Relaxed structures from a DFT study of interstitial O in amorphous In-Ga-Zn oxide (In:Ga:Zn = 1:4:1)

They can include metastable forms and reference structures, such as a clean host or a free molecule. Learned potentials proposed many of the starting structures, and made any amorphous part.

A periodic cell (Ga48In12O103Zn12), relaxed in r2SCAN:
175
Lattice="12.821 0 0 0 12.821 0 0 0 12.821" pbc="T T T"
O 6 4.97 0.141
O 7.752 12.326 0.064
O 10.905 1.674 0.183
O 11.991 11.355 0.246
Ga 4.386 1.328 0.281
O 8.741 3.799 0.542
O 10.377 9.041 0.453
In 3.641 11.197 0.464
O 9.097 11.938 0.501
O 6.197 1.901 0.551
O 1.394 4.906 0.593
O 0.172 7.808 0.569
Ga 12.72 1.664 0.672
In 4.512 6.414 0.725
O 10.598 6.262 0.831
O 2.73 7.46 0.77
Zn 7.728 7.44 0.913
Ga 6.903 3.599 0.95
O 7.605 9.397 1.121
O 3.434 2.823 1.212
O 1.714 10.403 1.19
Ga 9.225 10.201 1.284
Ga 7.163 0.57 1.476
O 3.805 0.146 1.627
O 0.72 0.285 1.579
Ga 11.402 7.827 1.612
Ga 9.512 5.079 1.713
O 5.924 7.529 1.827
Ga 1.408 8.654 1.788
Zn 10.026 2.214 1.911
Ga 0.141 11.275 1.89
O 12.807 2.954 2.048
O 4.498 10.186 2.134
Ga 6.114 9.34 2.249
Ga 0.593 4.718 2.257
O 8.268 1.675 2.401
O 8.24 6.203 2.435
O 12.404 9.397 2.433
Zn 2.364 0.98 2.534
O 6.596 3.822 2.764
O 4.258 5.539 2.777
O 12.463 6.204 2.798
O 6.592 12.273 2.771
O 10.302 3.94 2.873
Zn 3.572 3.671 3
Zn 6.265 5.737 3.015
O 9.6 10.915 2.963
O 11.016 1.072 3.12
O 10.255 8.202 3.142
O 1.784 8.06 3.534
Ga 12.514 1.978 3.607
O 1.804 4.42 3.587
O 12.234 11.534 3.688
Zn 5.217 0.531 3.806
Ga 7.567 2.638 3.836
Ga 7.911 11.408 3.795
Ga 11.171 9.701 3.926
O 6.954 9.818 3.859
Ga 3.807 10.392 3.863
O 3.722 1.9 3.956
In 3.326 6.828 4.148
O 2.032 10.902 4.131
O 1.209 1.094 4.173
In 8.779 7.135 4.248
Ga 10.592 12.473 4.22
Ga 12.106 6.785 4.47
O 4.37 8.687 4.458
Ga 10.355 4.141 4.737
O 6.613 6.61 4.698
O 4.531 11.808 4.802
O 8.822 12.63 4.808
O 6.501 1.597 4.857
O 10.457 6.028 4.902
O 12.053 3.136 4.99
O 8.631 3.494 5.047
Ga 0.77 12.227 4.995
O 12.147 8.474 5.13
In 1.216 9.332 5.239
Zn 1.106 4.354 5.377
In 6.245 8.707 5.524
O 10.482 10.507 5.52
Ga 2.869 1.571 5.584
O 11.704 0.296 5.702
O 8.318 8.383 5.793
O 2.691 5.82 5.875
O 0.066 6.008 6.115
Ga 6.197 5.795 6.327
O 1.971 0.135 6.374
Zn 5.775 2.489 6.399
O 2.289 3.154 6.422
O 5.102 4.327 6.352
O 0.379 10.956 6.376
Ga 11.517 2.018 6.557
Ga 4.873 12.023 6.591
O 4.394 1.096 6.726
O 10.502 4.21 6.701
O 2.422 8.385 6.67
In 8.316 0.414 6.802
O 6.7 12.001 6.831
O 5.128 9.952 6.93
O 9.759 1.859 7.004
O 7.807 5.298 6.963
O 5.366 7.294 7.023
In 9.822 9.02 7.025
Ga 11.374 11.517 6.965
Ga 8.765 3.504 7.066
Ga 3.456 4.528 7.168
Ga 11.292 5.771 7.176
Ga 1.516 6.833 7.237
Ga 4.065 8.512 7.522
O 7.286 2.379 7.652
O 12.655 2.604 7.824
O 10.039 6.982 7.825
O 9.694 11.973 7.779
Ga 1.291 12.348 7.962
O 11.308 9.967 8.19
O 12.324 12.663 8.225
Zn 1.725 2.579 8.326
O 2.536 5.728 8.372
O 0.399 7.826 8.421
O 8.319 9.638 8.388
Ga 8.618 5.925 8.492
In 6.431 10.734 8.536
O 4.507 11.893 8.635
Zn 4.232 1.106 8.718
O 3.67 3.322 8.708
O 12.119 5.313 8.745
Ga 0.123 9.567 8.899
O 1.551 10.76 8.884
O 8.798 4.136 9.026
O 2.225 0.793 9.158
O 3.807 8.809 9.298
Ga 12.118 3.62 9.378
Ga 7.272 3.012 9.472
Ga 9.263 11.274 9.459
Ga 11.577 0.552 9.708
O 7.658 6.885 9.71
O 7.573 12.072 9.653
O 5.646 1.853 9.855
Zn 12.376 6.818 9.898
O 11.072 2.266 10.007
O 1.08 3.568 9.956
Ga 2.076 5.105 10.05
Ga 8.073 8.657 9.976
In 3.295 10.845 10.014
O 6.148 4.391 10.215
O 6.417 9.426 10.239
Ga 4.523 3.367 10.388
O 10.328 12.344 10.537
O 9.349 9.793 10.739
Ga 4.899 8.579 10.8
O 12.56 9.867 10.792
O 8.056 2.081 10.902
O 1.207 6.474 10.894
O 10.918 7.498 10.906
O 0.079 0.223 10.98
Ga 1.85 0.997 11.033
In 6.726 0.423 11.094
O 10.818 4.665 11.218
Ga 6.689 5.835 11.283
O 3.356 4.61 11.353
O 3.505 2.014 11.505
In 9.793 2.951 11.543
Ga 10.939 9.231 11.518
O 5.282 7.031 11.614
O 2.245 11.956 11.618
O 3.948 9.838 11.726
Ga 0.436 11.353 11.712
Ga 10.087 6.176 11.864
O 8.251 6.477 12.162
O 5.067 12.599 12.166
O 1.119 2.229 12.284
Zn 10.655 12.622 12.396
Ga 2.439 3.493 12.62
Ga 1.346 6.615 12.679

A periodic cell (Ga48In12O103Zn12), relaxed in HSE06:
175
Lattice="12.821 0 0 0 12.821 0 0 0 12.821" pbc="T T T"
O 7.794 12.378 0.082
O 10.905 1.679 0.18
O 5.99 4.992 0.16
O 12.011 11.362 0.227
Ga 4.39 1.33 0.275
O 10.384 9.07 0.446
O 9.094 11.903 0.423
In 3.639 11.196 0.452
O 6.198 1.912 0.572
O 8.727 3.812 0.553
O 1.4 4.891 0.599
O 0.182 7.786 0.586
Ga 12.721 1.669 0.667
In 4.518 6.434 0.742
O 2.734 7.447 0.757
O 10.571 6.291 0.851
Zn 7.721 7.445 0.925
Ga 6.893 3.614 0.959
O 7.604 9.401 1.135
O 3.47 2.844 1.191
O 1.728 10.398 1.201
Ga 9.218 10.212 1.281
Ga 7.171 0.598 1.491
O 3.758 0.144 1.578
O 0.695 0.289 1.588
Ga 11.399 7.851 1.602
Ga 9.5 5.087 1.721
O 5.918 7.543 1.837
Ga 1.416 8.649 1.784
Zn 10.033 2.223 1.922
Ga 0.147 11.271 1.871
O 12.776 2.948 2.045
O 4.506 10.206 2.134
Ga 0.594 4.698 2.259
Ga 6.113 9.35 2.254
O 8.272 1.694 2.421
O 12.414 9.397 2.416
O 8.242 6.221 2.452
Zn 2.352 0.941 2.551
O 6.6 3.841 2.77
O 4.25 5.56 2.795
O 12.486 6.183 2.814
O 6.591 12.306 2.78
O 10.288 3.951 2.879
O 9.573 10.946 2.947
Zn 3.568 3.666 2.986
Zn 6.262 5.752 3.031
O 11.007 1.057 3.123
O 10.271 8.221 3.146
O 1.818 8.074 3.526
Ga 12.503 1.965 3.601
O 1.792 4.356 3.581
O 12.231 11.516 3.678
Ga 7.569 2.664 3.844
Ga 7.901 11.415 3.787
Zn 5.231 0.542 3.852
Ga 11.213 9.693 3.933
O 6.933 9.839 3.866
Ga 3.821 10.404 3.864
O 3.705 1.876 3.956
O 2.049 10.906 4.147
O 1.189 1.08 4.175
In 3.344 6.852 4.16
In 8.797 7.149 4.246
Ga 10.581 12.451 4.207
Ga 12.114 6.777 4.47
O 4.376 8.7 4.469
Ga 10.352 4.146 4.741
O 6.623 6.619 4.711
O 4.542 11.805 4.822
O 8.82 12.603 4.826
O 6.501 1.633 4.865
O 10.46 6.036 4.893
O 12.028 3.114 4.985
Ga 0.761 12.22 4.995
O 8.632 3.505 5.057
O 12.198 8.469 5.104
In 1.247 9.335 5.236
Zn 1.123 4.362 5.373
In 6.251 8.708 5.523
O 10.494 10.483 5.514
Ga 2.868 1.565 5.59
O 11.691 0.273 5.695
O 8.32 8.398 5.77
O 2.688 5.827 5.862
O 0.063 6.005 6.124
Ga 6.199 5.802 6.332
O 1.957 0.141 6.375
Zn 5.779 2.493 6.427
O 2.295 3.153 6.421
O 5.102 4.338 6.365
O 0.385 10.95 6.366
Ga 11.512 1.997 6.535
Ga 4.881 12.024 6.606
O 4.391 1.093 6.732
O 10.495 4.221 6.696
O 2.427 8.382 6.675
In 8.335 0.407 6.803
O 5.153 9.952 6.937
O 6.697 12.039 6.878
O 9.759 1.859 6.993
O 7.795 5.296 6.978
O 5.364 7.301 7.013
In 9.799 9.028 7.026
Ga 11.375 11.501 6.956
Ga 8.766 3.506 7.071
Ga 3.454 4.527 7.164
Ga 11.286 5.774 7.18
Ga 1.514 6.834 7.239
Ga 4.076 8.522 7.519
O 7.297 2.381 7.665
O 12.65 2.577 7.804
O 10.028 6.986 7.807
O 9.692 11.956 7.779
Ga 1.283 12.344 7.958
O 11.314 9.948 8.158
O 12.318 12.651 8.219
Zn 1.729 2.567 8.317
O 2.521 5.713 8.361
O 0.405 7.814 8.437
O 8.297 9.637 8.371
Ga 8.618 5.924 8.493
In 6.432 10.745 8.548
O 4.497 11.876 8.637
Zn 4.234 1.092 8.728
O 3.674 3.324 8.704
O 12.078 5.301 8.757
Ga 0.116 9.556 8.889
O 1.54 10.754 8.877
O 8.796 4.139 9.021
O 2.222 0.785 9.153
Ga 12.123 3.595 9.336
O 3.809 8.807 9.295
Ga 7.28 3.015 9.48
Ga 9.262 11.282 9.467
Ga 11.579 0.559 9.697
O 7.671 6.884 9.715
O 7.572 12.051 9.69
O 5.652 1.85 9.857
O 1.073 3.56 9.93
Zn 12.377 6.796 9.914
O 11.073 2.271 10.007
Ga 2.074 5.088 10.041
Ga 8.063 8.658 9.954
In 3.28 10.828 9.999
O 6.154 4.382 10.241
O 6.411 9.418 10.224
Ga 4.525 3.359 10.38
O 10.343 12.344 10.527
O 9.357 9.777 10.701
Ga 4.897 8.582 10.798
O 12.547 9.867 10.776
O 8.063 2.08 10.904
O 1.206 6.443 10.904
O 10.922 7.489 10.925
O 0.084 0.231 10.962
Ga 1.859 0.988 11.029
In 6.733 0.427 11.102
O 3.348 4.586 11.334
O 10.781 4.668 11.26
Ga 6.677 5.839 11.297
O 3.508 1.999 11.495
In 9.793 2.95 11.547
Ga 10.931 9.226 11.505
O 5.274 7.039 11.62
O 2.236 11.94 11.594
O 3.957 9.857 11.71
Ga 0.425 11.357 11.676
Ga 10.066 6.184 11.884
O 8.233 6.487 12.169
O 5.091 12.612 12.176
O 1.133 2.217 12.288
Zn 10.669 12.63 12.389
Ga 2.449 3.486 12.617
Ga 1.347 6.596 12.685

A periodic cell (Ga48In12O103Zn12, charge -1, net moment 1 μB), relaxed in r2SCAN:
175
Lattice="12.821 0 0 0 12.821 0 0 0 12.821" pbc="T T T"
O 6.01 4.955 0.144
O 10.931 1.713 0.188
Ga 4.435 1.354 0.292
O 12.009 11.425 0.284
O 6.254 1.833 0.411
O 8.73 3.854 0.48
O 10.374 9.138 0.475
In 3.638 11.213 0.486
O 1.411 4.903 0.601
O 0.172 7.82 0.585
Ga 12.738 1.662 0.676
In 4.536 6.438 0.727
O 10.563 6.316 0.822
O 2.728 7.458 0.782
O 9.086 12.159 0.815
Ga 6.908 3.508 0.911
Zn 7.775 7.494 0.93
O 3.452 2.817 1.22
O 7.693 9.425 1.193
Ga 7.445 0.27 1.303
O 1.744 10.415 1.261
Ga 9.248 10.385 1.284
O 0.771 0.31 1.61
Ga 11.383 7.882 1.59
O 3.927 0.162 1.687
Ga 9.507 5.081 1.689
O 5.95 7.572 1.804
Ga 1.408 8.659 1.807
Zn 10.025 2.171 1.919
Ga 0.163 11.297 1.914
O 0.026 2.942 2.07
O 4.515 10.191 2.143
O 8.214 1.702 2.241
Ga 6.159 9.393 2.241
Ga 0.626 4.705 2.274
O 8.25 6.21 2.441
O 12.399 9.418 2.443
Zn 2.416 1.016 2.529
O 6.587 3.806 2.721
O 10.3 3.928 2.834
O 4.285 5.553 2.766
O 12.471 6.163 2.797
O 6.73 12.223 2.758
Zn 3.625 3.677 3.006
Zn 6.293 5.726 2.979
O 11.023 1.059 3.144
O 9.663 10.818 3.081
O 10.366 8.091 3.225
O 1.773 8.053 3.546
Zn 5.239 0.471 3.627
Ga 12.54 1.95 3.611
O 1.858 4.447 3.594
O 12.274 11.545 3.722
Ga 7.557 2.576 3.752
O 3.727 1.909 3.942
Ga 11.168 9.704 3.949
O 6.957 9.796 3.898
Ga 3.818 10.371 3.873
Ga 7.947 11.371 3.865
In 3.31 6.807 4.136
O 1.237 1.085 4.197
O 2.053 10.89 4.18
In 8.773 7.107 4.27
Ga 10.616 12.457 4.257
Ga 12.036 6.824 4.415
O 4.351 8.666 4.477
Ga 10.352 4.102 4.701
O 6.602 6.598 4.685
O 6.461 1.565 4.762
O 4.556 11.813 4.759
O 8.849 12.632 4.844
O 10.445 5.986 4.927
O 12.058 3.125 4.974
O 8.635 3.418 4.995
Ga 0.796 12.222 5.029
O 12.156 8.481 5.161
In 1.222 9.323 5.265
Zn 1.113 4.377 5.369
In 6.237 8.685 5.53
Ga 2.872 1.571 5.566
O 10.508 10.51 5.577
O 11.721 0.294 5.735
O 8.326 8.369 5.804
O 2.698 5.823 5.885
O 0.062 6.016 6.095
Zn 5.788 2.468 6.309
O 5.099 4.311 6.339
Ga 6.185 5.782 6.313
O 1.986 0.143 6.405
O 2.288 3.153 6.414
O 0.404 10.96 6.423
Ga 4.892 12.037 6.545
Ga 11.512 2.027 6.554
O 4.406 1.097 6.705
O 10.502 4.168 6.679
O 2.415 8.377 6.697
In 8.331 0.39 6.849
O 6.717 11.976 6.793
O 7.818 5.292 6.909
O 5.124 9.947 6.92
O 9.76 1.844 7.022
Ga 8.755 3.483 7.028
O 5.364 7.281 7.034
In 9.831 9.016 7.048
Ga 11.392 11.511 7.013
Ga 11.283 5.748 7.128
Ga 3.452 4.523 7.164
Ga 1.495 6.826 7.243
Ga 4.063 8.514 7.536
O 7.271 2.37 7.612
O 12.667 2.598 7.812
O 10.044 6.964 7.805
O 9.721 11.982 7.843
Ga 1.296 12.338 7.985
O 11.325 9.95 8.215
Zn 1.732 2.571 8.325
O 12.329 12.654 8.274
O 2.519 5.722 8.375
O 8.312 9.639 8.388
Ga 8.608 5.919 8.458
O 0.405 7.823 8.453
In 6.422 10.739 8.526
O 4.516 11.902 8.619
Zn 4.237 1.113 8.691
O 3.666 3.328 8.701
O 12.101 5.307 8.717
Ga 0.142 9.565 8.932
O 1.565 10.765 8.934
O 8.783 4.132 8.979
O 2.243 0.792 9.175
Ga 12.118 3.612 9.348
O 3.807 8.838 9.306
Ga 7.273 3.014 9.445
Ga 9.232 11.306 9.513
O 7.552 12.125 9.602
Ga 11.55 0.551 9.747
O 7.664 6.878 9.685
O 5.64 1.876 9.825
Zn 12.332 6.803 9.89
O 11.054 2.279 9.992
O 1.071 3.568 9.951
Ga 8.059 8.651 9.969
Ga 2.052 5.116 10.055
In 3.324 10.906 10.061
O 6.152 4.399 10.206
O 6.408 9.427 10.228
Ga 4.519 3.392 10.381
O 10.322 12.338 10.618
Ga 4.889 8.591 10.807
O 9.312 9.807 10.753
O 12.534 9.893 10.814
O 8.079 2.076 10.855
O 1.158 6.463 10.911
O 10.898 7.527 10.909
O 0.08 0.274 10.984
Ga 1.866 1.009 11.047
In 6.666 0.467 11.074
O 10.787 4.699 11.196
O 3.351 4.649 11.343
Ga 6.68 5.827 11.308
O 3.509 2.082 11.508
In 9.795 2.964 11.545
Ga 10.911 9.258 11.525
O 5.272 7.033 11.605
Ga 0.387 11.401 11.706
O 2.198 11.958 11.652
O 3.935 9.835 11.751
Ga 10.053 6.2 11.854
O 4.76 12.635 11.961
O 8.229 6.548 12.145
O 1.141 2.238 12.3
Zn 10.535 12.622 12.511
Ga 2.467 3.504 12.618
Ga 1.341 6.616 12.693
O 6.844 12.025 12.707

A periodic cell (Ga48In12O103Zn12, charge -1, net moment 1 μB), relaxed in HSE06:
175
Lattice="12.821 0 0 0 12.821 0 0 0 12.821" pbc="T T T"
O 10.931 1.716 0.187
O 5.998 4.973 0.162
Ga 4.44 1.354 0.294
O 12.024 11.432 0.274
O 6.257 1.844 0.428
O 8.717 3.866 0.487
O 10.377 9.16 0.464
In 3.641 11.216 0.474
O 1.418 4.891 0.605
O 0.182 7.802 0.599
Ga 12.74 1.664 0.669
In 4.541 6.459 0.742
O 10.541 6.339 0.834
O 2.733 7.449 0.765
O 9.083 12.163 0.82
Ga 6.9 3.522 0.917
Zn 7.771 7.499 0.938
O 3.48 2.833 1.204
O 7.696 9.432 1.206
Ga 7.452 0.287 1.311
O 1.753 10.416 1.261
Ga 9.246 10.396 1.283
O 0.755 0.314 1.617
Ga 11.383 7.903 1.577
O 3.898 0.158 1.661
Ga 9.497 5.089 1.693
O 5.947 7.586 1.809
Ga 1.416 8.659 1.799
Zn 10.033 2.174 1.931
Ga 0.167 11.296 1.903
O 12.817 2.935 2.063
O 4.523 10.206 2.142
Ga 6.16 9.402 2.245
O 8.218 1.715 2.251
Ga 0.629 4.684 2.273
O 12.402 9.426 2.425
Zn 2.41 0.987 2.544
O 8.254 6.226 2.454
O 6.591 3.822 2.724
O 10.285 3.938 2.837
O 4.275 5.577 2.783
O 12.498 6.142 2.813
O 6.741 12.242 2.764
Zn 3.621 3.675 2.997
Zn 6.29 5.739 2.99
O 9.664 10.804 3.081
O 11.02 1.046 3.152
O 10.404 8.075 3.239
O 1.81 8.076 3.533
Ga 12.535 1.942 3.605
O 1.845 4.375 3.586
Zn 5.254 0.478 3.664
O 12.277 11.533 3.72
Ga 7.559 2.596 3.753
O 3.718 1.89 3.945
Ga 11.192 9.704 3.948
O 6.942 9.813 3.902
Ga 3.831 10.382 3.872
Ga 7.954 11.366 3.851
In 3.333 6.841 4.15
O 1.223 1.076 4.201
O 2.07 10.896 4.196
In 8.787 7.107 4.273
Ga 10.62 12.445 4.26
Ga 12.02 6.835 4.397
O 4.365 8.682 4.487
Ga 10.35 4.101 4.703
O 6.613 6.604 4.695
O 6.465 1.594 4.766
O 4.569 11.81 4.775
O 10.445 5.986 4.925
O 8.855 12.602 4.854
O 12.032 3.104 4.969
O 8.634 3.428 4.998
Ga 0.793 12.219 5.033
O 12.199 8.485 5.134
In 1.245 9.33 5.261
Zn 1.131 4.402 5.363
In 6.25 8.689 5.531
Ga 2.868 1.572 5.57
O 10.521 10.492 5.579
O 11.713 0.277 5.739
O 8.335 8.385 5.777
O 2.699 5.832 5.867
O 0.059 6.022 6.104
Zn 5.79 2.471 6.33
Ga 6.185 5.788 6.315
O 1.972 0.154 6.409
O 2.289 3.158 6.412
O 5.098 4.323 6.351
O 0.411 10.96 6.42
Ga 11.505 2.017 6.537
Ga 4.9 12.043 6.557
O 4.4 1.095 6.709
O 10.496 4.175 6.675
O 2.42 8.377 6.696
In 8.348 0.385 6.841
O 6.713 12.014 6.838
O 7.807 5.295 6.918
O 5.148 9.95 6.926
O 9.755 1.846 7.005
Ga 8.754 3.488 7.028
O 5.364 7.29 7.02
In 9.812 9.025 7.048
Ga 11.394 11.499 7.013
Ga 11.28 5.75 7.124
Ga 3.449 4.525 7.159
Ga 1.489 6.833 7.24
Ga 4.073 8.525 7.528
O 7.279 2.376 7.62
O 12.656 2.576 7.801
O 10.034 6.97 7.78
O 9.715 11.972 7.846
Ga 1.285 12.337 7.983
O 11.328 9.935 8.195
Zn 1.73 2.567 8.316
O 12.32 12.641 8.282
O 2.503 5.713 8.359
O 8.289 9.637 8.366
Ga 8.612 5.922 8.453
O 0.413 7.819 8.468
In 6.422 10.752 8.537
O 4.505 11.887 8.623
Zn 4.232 1.102 8.697
O 3.665 3.334 8.697
O 12.058 5.297 8.727
Ga 0.134 9.56 8.927
O 1.556 10.762 8.927
O 8.779 4.138 8.97
O 2.237 0.79 9.171
Ga 12.116 3.594 9.319
O 3.81 8.834 9.299
Ga 7.279 3.022 9.447
Ga 9.23 11.321 9.523
O 7.547 12.109 9.638
O 7.682 6.88 9.686
Ga 11.553 0.555 9.752
O 5.643 1.877 9.822
O 1.062 3.568 9.928
Zn 12.335 6.786 9.9
Ga 8.049 8.655 9.942
O 11.056 2.281 10
Ga 2.05 5.104 10.043
In 3.308 10.884 10.044
O 6.155 4.392 10.228
O 6.402 9.421 10.213
Ga 4.517 3.386 10.372
O 10.326 12.344 10.621
O 9.319 9.796 10.715
Ga 4.888 8.594 10.803
O 12.523 9.898 10.805
O 8.081 2.084 10.857
O 1.159 6.438 10.919
O 10.901 7.52 10.924
O 0.087 0.277 10.978
Ga 1.876 1.001 11.044
In 6.667 0.484 11.073
O 10.752 4.702 11.229
O 3.343 4.63 11.324
Ga 6.666 5.828 11.322
O 3.513 2.071 11.502
Ga 10.903 9.254 11.509
In 9.794 2.963 11.553
O 5.266 7.041 11.611
O 2.197 11.947 11.63
O 3.943 9.85 11.734
Ga 0.384 11.404 11.689
Ga 10.035 6.208 11.868
O 4.788 12.64 11.979
O 8.212 6.552 12.151
O 1.155 2.228 12.302
Zn 10.537 12.623 12.52
Ga 2.477 3.497 12.613
Ga 1.343 6.599 12.697
O 6.843 12.049 12.708

A periodic cell (Ga48In12O103Zn12, charge -2), relaxed in r2SCAN:
175
Lattice="12.821 0 0 0 12.821 0 0 0 12.821" pbc="T T T"
O 8.318 12.662 0.004
O 6.103 4.839 0.063
O 10.867 1.529 0.19
O 11.895 11.413 0.28
Ga 4.445 1.27 0.41
O 0.284 7.786 0.485
O 10.466 9.041 0.454
In 3.697 11.168 0.494
O 6.274 1.819 0.6
O 8.833 3.756 0.605
O 1.372 4.853 0.594
In 4.455 6.117 0.572
Ga 12.672 1.519 0.669
Zn 7.648 7.251 0.742
O 2.802 7.367 0.706
O 10.613 6.275 0.844
O 7.642 9.233 0.908
Ga 6.984 3.509 0.957
O 1.788 10.351 1.214
O 3.39 2.717 1.296
Ga 7.41 0.443 1.441
Ga 11.555 7.826 1.534
O 0.766 0.192 1.559
O 5.854 7.319 1.62
Ga 1.574 8.569 1.743
Ga 9.228 9.722 1.686
O 3.84 0.102 1.803
Ga 9.537 5.097 1.759
Zn 10.042 2.257 1.906
Ga 0.175 11.206 1.853
O 12.734 2.923 1.952
Ga 6.151 9.094 2.095
O 4.618 10.112 2.121
Ga 0.514 4.691 2.217
O 8.217 6.206 2.421
O 12.544 9.302 2.435
O 8.315 1.671 2.458
Zn 2.321 0.98 2.569
O 4.151 5.443 2.68
O 9.322 11.226 2.741
O 6.581 12.285 2.726
O 6.651 3.805 2.754
O 12.523 6.284 2.756
O 10.381 3.975 2.888
Zn 6.212 5.676 2.966
O 10.167 8.553 2.971
O 11.087 1.108 3.054
Zn 3.441 3.672 3.067
O 2.029 8.044 3.489
O 7.28 8.995 3.529
Zn 5.114 0.633 3.592
Ga 12.52 2.096 3.607
O 1.583 4.206 3.605
O 12.102 11.472 3.614
Ga 3.815 10.52 3.77
Ga 7.551 2.586 3.864
Ga 7.849 11.552 3.89
O 3.628 1.964 4.032
In 8.725 7.417 4.05
Ga 11.374 9.709 3.999
O 2.002 10.974 4.032
O 1.123 1.076 4.146
Ga 10.564 12.559 4.125
In 3.665 6.901 4.2
Ga 12.139 6.718 4.482
O 10.386 6.162 4.634
O 5.88 6.569 4.646
O 4.353 8.947 4.612
Ga 10.3 4.248 4.737
O 4.388 12.005 4.72
O 6.402 1.577 4.832
O 8.881 12.816 4.827
O 11.977 3.144 5.04
O 8.621 3.483 5.037
Ga 0.737 12.248 5.005
O 12.282 8.431 5.051
In 1.376 9.319 5.137
O 6.958 10.875 5.32
Zn 1.089 4.377 5.431
In 6.302 8.837 5.482
O 10.39 10.39 5.484
O 11.671 0.253 5.68
Ga 2.89 1.585 5.707
O 2.678 5.883 5.809
O 8.214 8.052 5.91
O 0.018 6.011 6.146
Ga 5.513 11.759 6.1
O 0.306 10.871 6.223
O 1.835 0.199 6.408
Zn 5.737 2.493 6.425
Ga 6.054 5.884 6.364
O 2.23 3.207 6.516
O 5.055 4.355 6.538
Ga 11.537 1.972 6.571
O 10.407 4.42 6.636
O 2.435 8.468 6.714
In 8.337 0.455 6.843
O 4.297 1.31 6.861
O 7.707 5.349 6.861
Ga 11.346 11.477 6.908
O 9.785 1.932 7.038
Ga 8.748 3.561 7.034
In 9.666 9.023 7.014
O 5.423 7.471 7.09
O 5.117 10.144 7.093
Ga 3.382 4.584 7.209
Ga 1.521 6.908 7.199
Ga 11.304 5.83 7.309
O 6.465 12.565 7.409
O 7.301 2.439 7.617
Ga 4.086 8.641 7.553
O 9.678 11.977 7.785
O 12.615 2.616 7.87
O 10.016 7.042 7.87
O 11.233 9.957 8.139
Ga 1.297 12.426 8.051
O 12.29 12.619 8.205
O 2.447 5.794 8.335
Zn 1.7 2.562 8.398
Ga 8.54 5.973 8.373
O 0.342 7.84 8.387
O 8.187 9.705 8.369
Zn 4.476 0.774 8.673
O 12.069 5.288 8.842
O 1.5 10.748 8.834
In 6.29 10.883 8.799
Ga 0.047 9.584 8.855
O 3.481 3.626 8.983
O 8.771 4.21 8.956
O 2.255 0.808 9.183
O 3.769 8.745 9.349
Ga 7.276 3.009 9.436
O 4.545 11.837 9.395
Ga 12.078 3.591 9.496
Ga 9.27 11.214 9.464
O 7.586 6.879 9.64
Ga 11.534 0.477 9.727
O 5.667 1.807 9.879
Zn 12.564 6.784 9.937
Ga 7.991 8.643 9.919
O 7.653 12.022 9.871
O 10.999 2.185 9.992
Ga 2.25 4.938 10.008
O 1.034 3.536 10.051
O 6.123 4.352 10.138
In 3.106 10.662 10.169
O 6.39 9.396 10.361
Ga 4.559 3.252 10.467
O 9.376 9.645 10.642
O 10.41 12.157 10.603
O 1.394 6.38 10.842
O 12.529 9.86 10.774
O 0.116 0.217 10.896
O 8.043 2.153 10.899
Ga 4.875 8.508 10.853
O 11.069 7.398 10.962
Ga 1.904 0.927 11.059
Ga 6.729 5.758 11.177
In 6.821 0.419 11.287
O 10.923 4.516 11.283
O 5.295 6.905 11.541
Ga 10.926 9.152 11.496
O 3.546 1.925 11.597
In 9.819 2.832 11.613
O 3.42 4.546 11.551
Ga 0.289 11.395 11.709
O 2.167 11.892 11.709
Ga 10.187 6.066 11.844
O 3.874 9.674 11.85
O 8.332 6.313 12.05
O 1.121 2.115 12.325
O 5.154 12.529 12.383
Zn 10.22 12.451 12.541
Ga 1.422 6.54 12.622
Ga 2.412 3.388 12.685
